Relaxed structures from a DFT study of interstitial C in SiC (P63mc); 4H polytype, on the C site with 4 Si at 1.89 Å

They can include metastable forms, forms that only their symmetry keeps from distorting, and reference structures, such as a clean host or a free molecule. Many lattices were held, and may come from another functional. Learned potentials proposed many of the starting structures, and made any amorphous part.

A supercell with the defect (81 C and 80 Si atoms, charge +2), relaxed in r2SCAN:
161
Lattice="-6.1558 10.6622 0 7.6948 -2.6655 -10.0772 -12.3116 -5.3311 0" pbc="T T T"
Si -7.692 -2.67 -10.074
Si 1.544 -2.663 -10.074
Si 4.617 -2.66 -10.073
Si -9.231 0.001 -10.074
Si -6.165 -0.007 -10.072
Si 3.084 -0.002 -10.072
Si -1.541 2.663 -10.076
Si 1.555 2.66 -10.066
Si 0.003 5.347 -10.067
Si -3.105 -0.024 -10.045
Si 0.024 -0.018 -10.046
Si -4.65 2.651 -10.044
Si -3.081 5.359 -10.047
C -6.16 -5.33 -8.191
C -3.073 -5.327 -8.182
C -7.696 -2.665 -8.188
C -4.628 -2.66 -8.202
C -1.529 -2.655 -8.203
C 1.542 -2.664 -8.188
C 4.617 -2.665 -8.187
C -9.234 0 -8.189
C -6.159 -0.002 -8.184
C -3.085 -0.004 -8.173
C 0.007 0.001 -8.175
C 3.079 0.001 -8.186
C -10.774 2.664 -8.19
C -7.695 2.654 -8.202
C -4.624 2.662 -8.173
C -1.537 2.667 -8.198
C 1.54 2.669 -8.188
C -6.142 5.336 -8.203
C -3.075 5.338 -8.176
C 0.003 5.331 -8.188
Si -4.632 -6.226 -7.584
Si -6.161 -3.554 -7.564
Si -3.078 -3.519 -7.616
Si 0.005 -3.55 -7.568
Si -7.698 -0.89 -7.556
Si -4.626 -0.89 -7.551
Si -1.535 -0.881 -7.557
Si 1.545 -0.889 -7.551
Si 4.614 -0.889 -7.558
Si -9.236 1.774 -7.564
Si -6.162 1.77 -7.551
Si -3.08 1.777 -7.553
Si 0.004 1.781 -7.555
Si 3.079 1.777 -7.556
Si -7.665 4.427 -7.615
Si -4.61 4.443 -7.558
Si -1.536 4.444 -7.557
Si 1.542 4.444 -7.556
Si -3.076 7.114 -7.551
Si -0.003 7.109 -7.559
C -7.692 -6.22 -5.662
C -9.236 -3.553 -5.663
C -6.158 -3.553 -5.665
C -3.071 -3.495 -5.719
C -10.771 -0.887 -5.664
C -7.696 -0.888 -5.662
C -4.62 -0.89 -5.656
C -1.534 -0.873 -5.667
C 1.54 -0.887 -5.661
C -12.311 1.779 -5.663
C -9.233 1.776 -5.666
C -6.16 1.777 -5.656
C -3.079 1.777 -5.662
C 0 1.784 -5.665
C -10.762 4.449 -5.663
C -7.642 4.42 -5.719
C -4.602 4.441 -5.667
C -1.535 4.441 -5.668
C -6.152 7.111 -5.668
C -3.076 7.11 -5.659
Si -9.178 5.364 -5.376
Si -1.516 -2.635 -5.062
Si -6.119 5.337 -5.062
Si -6.165 -5.321 -5.049
Si -7.701 -2.663 -5.042
Si -4.63 -2.663 -5.049
Si -9.234 -0.005 -5.042
Si -6.159 -0.001 -5.041
Si -3.078 0.001 -5.039
Si 0.006 0.013 -5.043
Si 3.076 0.003 -5.042
Si -10.769 2.652 -5.049
Si -7.7 2.655 -5.049
Si -4.615 2.665 -5.038
Si -1.539 2.666 -5.039
Si 1.539 2.669 -5.04
Si -3.065 5.332 -5.044
Si 0.001 5.326 -5.044
Si -4.608 8.002 -5.04
Si -1.538 7.997 -5.039
C -8.785 5.592 -3.537
C -9.259 -5.334 -3.152
C -10.774 -2.662 -3.152
C -12.325 -0.023 -3.155
C -6.153 0.002 -3.154
C 0.001 0.023 -3.155
C -10.822 2.606 -3.153
C -13.86 2.657 -3.15
C -1.547 2.657 -3.152
C -12.386 5.316 -3.153
C -6.083 5.324 -3.163
C -3.057 5.322 -3.156
C -4.613 7.999 -3.15
C -7.664 8.064 -3.163
C -7.7 -2.666 -3.149
C -4.618 -2.683 -3.147
C -9.234 -0.003 -3.149
C -3.084 -0.007 -3.15
C -7.708 2.673 -3.146
C -4.623 2.664 -3.149
C -9.683 5.069 -2.812
Si -10.781 -4.43 -2.519
Si -7.756 -4.438 -2.516
Si -12.321 -1.793 -2.52
Si -9.239 -1.779 -2.52
Si -6.17 -1.761 -2.518
Si -3.077 -1.771 -2.503
Si -10.799 0.83 -2.516
Si -13.846 0.88 -2.519
Si -7.686 0.868 -2.517
Si -4.614 0.889 -2.516
Si -1.545 0.888 -2.518
Si -12.344 3.533 -2.503
Si -6.148 3.55 -2.502
Si -3.077 3.549 -2.518
Si -15.391 3.553 -2.519
Si -4.556 6.225 -2.514
Si -7.432 6.371 -2.485
Si -6.119 8.935 -2.514
Si -9.289 3.282 -2.395
Si -11.034 6.305 -2.395
C -10.775 -4.441 -0.624
C -12.315 -1.782 -0.625
C -9.234 -1.777 -0.625
C -6.153 -1.773 -0.627
C -13.853 0.887 -0.627
C -10.778 0.879 -0.624
C -7.689 0.888 -0.626
C -4.616 0.889 -0.624
C -1.541 0.886 -0.624
C -9.236 3.517 -0.565
C -15.389 3.551 -0.627
C -12.314 3.551 -0.614
C -6.156 3.553 -0.616
C -3.079 3.554 -0.624
C -13.86 6.218 -0.624
C -10.805 6.234 -0.566
C -7.687 6.223 -0.646
C -4.611 6.22 -0.624
C -9.234 8.883 -0.617
C -6.152 8.889 -0.624
Si -10.775 -2.666 -0.008
Si -7.694 -2.662 -0.009
Si -12.324 -0.006 -0.008
Si -9.23 -0.001 -0.008
Si -0.002 0.004 -0.001
Si -1.543 2.663 -0.004
Si -15.399 5.324 -0.008
